Relaxed structures: Ag2PdF4

Films of Ag2PdF4 with (010) faces were cut to different thicknesses. Each has the bulk's composition, and bare surfaces. Indices refer to the conventional cell of the ordered crystal (P21/c). The in-plane lattice was held at the bulk's, and all atoms relaxed.

The (010) surface of Ag2PdF4 (P21/c), 4.4 Å film, relaxed in PBEsol (VASP):
7
Lattice="5.6544 0.0001 0 -0.3363 4.0024 0 0 0 16.6193" pbc="T T F"
F 4.268 3.101 6.911
F 1.086 0.994 7.032
Ag 3.258 1.078 7.468
Pd 0 0 8.31
Ag 2.06 2.924 9.152
F 4.232 3.009 9.587
F 1.05 0.901 9.709

The (010) surface of Ag2PdF4 (P21/c), 8.7 Å film, relaxed in PBEsol (VASP):
14
Lattice="5.6544 0.0001 0 -0.3363 4.0024 0 0 0 20.9708" pbc="T T F"
F 4.937 3.287 6.455
Ag 3.687 1.362 6.947
F 1.568 1.094 7.7
Pd -0.312 3.998 8.237
F 3.806 2.918 8.83
Ag 1.682 2.628 9.771
F 0.25 0.723 10.052
F 3.078 0.723 10.918
Ag 4.509 2.628 11.2
F 0.979 2.918 12.14
Pd 2.515 3.998 12.734
F 4.395 1.094 13.271
Ag 0.859 1.362 14.024
F 2.11 3.287 14.516

The (010) surface of Ag2PdF4 (P21/c), 13.1 Å film, relaxed in PBEsol (VASP):
21
Lattice="5.6544 0.0001 0 -0.3363 4.0024 0 0 0 25.3223" pbc="T T F"
F 4.749 3.27 6.455
Ag 3.474 1.37 6.955
F 1.358 1.106 7.687
Pd 5.477 0.002 8.228
F 3.607 2.93 8.837
Ag 1.477 2.666 9.8
F 0.029 0.75 10.04
F 2.747 0.777 10.861
Ag 4.46 2.649 11.145
F 0.925 2.871 12.3
Pd 2.827 0 12.661
F 4.393 1.132 13.023
Ag 0.858 1.353 14.177
F 2.571 3.226 14.461
F 5.289 3.252 15.282
Ag 3.841 1.337 15.522
F 1.711 1.072 16.485
Pd -0.159 4 17.094
F 3.96 2.897 17.635
Ag 1.844 2.633 18.367
F 0.569 0.732 18.867
